Relaxed surfaces of In3Mg2 (Cmmm)

Miller indices refer to the conventional cell with roughly a = 3.3 Å, b = 22.1 Å, c = 3.2 Å. A slab's termination, or an adsorbate's site, needn't be the most stable one. Unless it was free, the lattice is the bulk crystal's, which may come from another functional.

A (010) slab (In3Mg2), relaxed in r2SCAN:
5
Lattice="3.1878 0 0 0 3.3254 0 0 0 22.8281" pbc="T T F"
In 1.594 0 7.083
Mg 0 1.663 9.268
In 1.594 0 11.414
Mg 0 1.663 13.56
In 1.594 0 15.745

A (010) slab with Cl added as an adsorbate (ClIn12Mg8), relaxed in r2SCAN with the first 12 atoms held:
21
Lattice="0 6.6509 0 -6.3757 -3.3254 0 0 0 22.8281" pbc="T T F"
In -4.782 0 5.833
In -1.594 0 5.833
In -4.782 3.325 5.833
In -1.594 3.325 5.833
Mg -3.188 -1.663 8.018
Mg -3.188 1.663 8.018
Mg 0 1.663 8.018
Mg 0 4.988 8.018
In -4.782 0 10.164
In -1.594 0 10.164
In -4.782 3.325 10.164
In -1.594 3.325 10.164
Mg -6.375 -1.692 12.331
Mg -6.375 1.69 12.331
Mg -3.188 1.663 12.284
Mg -3.188 4.987 12.285
In -1.662 0 14.448
In -4.797 -0.001 14.474
In -4.718 3.325 14.457
In -1.579 3.324 14.47
Cl -0.02 0 16.521

A (010) slab with Cl added as an adsorbate (ClIn12Mg8), relaxed in r2SCAN with the first 12 atoms held:
21
Lattice="0 6.6509 0 -6.3757 -3.3254 0 0 0 22.8281" pbc="T T F"
In -4.782 0 5.833
In -1.594 0 5.833
In -4.782 3.325 5.833
In -1.594 3.325 5.833
Mg -3.188 -1.663 8.018
Mg -3.188 1.663 8.018
Mg 0 1.663 8.018
Mg 0 4.988 8.018
In -4.782 0 10.164
In -1.594 0 10.164
In -4.782 3.325 10.164
In -1.594 3.325 10.164
Mg -6.353 -1.662 12.323
Mg -3.208 -1.666 12.324
Mg -3.166 1.659 12.276
Mg -0.02 4.989 12.275
In -1.593 0 14.437
In -1.596 3.326 14.438
In -4.783 0.036 14.476
In -4.781 3.291 14.481
Cl -4.786 -1.654 16.518
